Relaxed structures: Al0.5625Ga0.4375Sb/In0.4375Al0.5625Sb on GaSb(001)

Each layer is strained to the substrate's lattice, and an alloy is one quasirandom cell.

A superlattice of the two layers (Al27Ga11In10Sb48), relaxed in r2SCAN:
96
Lattice="8.6394 0 0 0 8.6394 0 0 0 38.1001" pbc="T T T"
Al 8.629 4.34 0.718
Al 8.627 8.621 0.733
Ga 4.332 4.336 0.769
Al 4.331 8.619 0.78
Sb 2.156 4.325 2.273
Sb 6.486 4.337 2.303
Sb 2.148 8.629 2.294
Sb 6.491 8.622 2.324
Al 2.157 2.166 3.832
Ga 6.484 2.17 3.833
Ga 2.157 6.467 3.832
Ga 6.484 6.469 3.861
Sb 4.33 2.166 5.375
Sb 8.631 2.168 5.381
Sb 0.007 6.47 5.381
Sb 4.314 6.472 5.375
Ga 4.322 4.321 6.916
Ga 8.637 4.321 6.918
Al 4.324 8.637 6.924
Al 8.637 8.637 6.926
Sb 2.161 0.002 8.472
Sb 2.158 4.317 8.451
Sb 6.481 4.323 8.459
Sb 6.48 8.627 8.482
Al 2.158 2.167 10.015
Al 6.483 2.164 10.02
Al 2.156 6.471 10.011
Ga 6.479 6.465 10.015
Sb 0.003 2.163 11.578
Sb 4.318 2.171 11.56
Sb 4.326 6.468 11.553
Sb 8.63 6.475 11.568
Al -0.001 4.323 13.134
Ga 4.322 4.322 13.102
Al 4.322 8.638 13.095
Al 8.638 8.636 13.129
Sb 6.46 0.009 14.661
Sb 2.189 4.325 14.664
Sb 6.451 4.313 14.662
Sb 2.18 8.632 14.662
Al 2.201 2.157 16.216
Ga 6.441 2.16 16.212
Ga 2.199 6.479 16.206
Ga 6.442 6.481 16.178
Sb 8.625 6.478 17.643
Sb 8.631 2.163 17.674
Sb 4.33 2.151 17.83
Sb 4.339 6.489 17.793
Al 4.341 4.334 19.359
In 8.614 4.334 19.401
Al 4.342 8.626 19.396
In 8.614 8.626 19.399
Sb 2.261 4.398 20.98
Sb 2.243 8.563 21.009
Sb 6.393 0.002 21.087
Sb 6.372 4.321 21.058
Al 6.433 2.175 22.626
Al 2.204 6.467 22.618
Al 6.439 6.468 22.619
In 2.204 2.173 22.654
Sb 0 6.398 24.114
Sb 8.538 2.245 24.223
Sb 4.323 6.479 24.231
Sb 4.424 2.159 24.344
Al 4.347 4.352 25.829
Al 8.605 4.357 25.821
Al 4.352 8.607 25.829
In 8.605 8.608 25.832
Sb 2.164 4.326 27.323
Sb 2.257 0.001 27.412
Sb 6.466 4.419 27.424
Sb 6.378 8.546 27.513
In 2.223 2.19 29.119
In 6.426 2.186 29.114
In 2.216 6.457 29.124
Al 6.427 6.457 29.118
Sb 8.545 6.476 30.665
Sb 0.003 2.164 30.769
Sb 4.421 6.461 30.858
Sb 4.327 2.175 30.962
Al 4.354 8.607 32.448
In 8.604 8.603 32.449
Al 4.354 4.35 32.476
In 8.603 4.356 32.457
Sb 2.246 8.533 34.043
Sb 2.239 4.424 34.054
Sb 6.397 4.322 34.167
Sb 6.389 8.637 34.156
In 2.188 2.157 35.669
Al 6.449 2.159 35.709
Al 2.191 6.48 35.708
Al 6.452 6.481 35.713
Sb 0.001 6.488 37.234
Sb 8.564 2.153 37.304
Sb 4.322 6.474 37.305
Sb 4.392 2.162 37.373
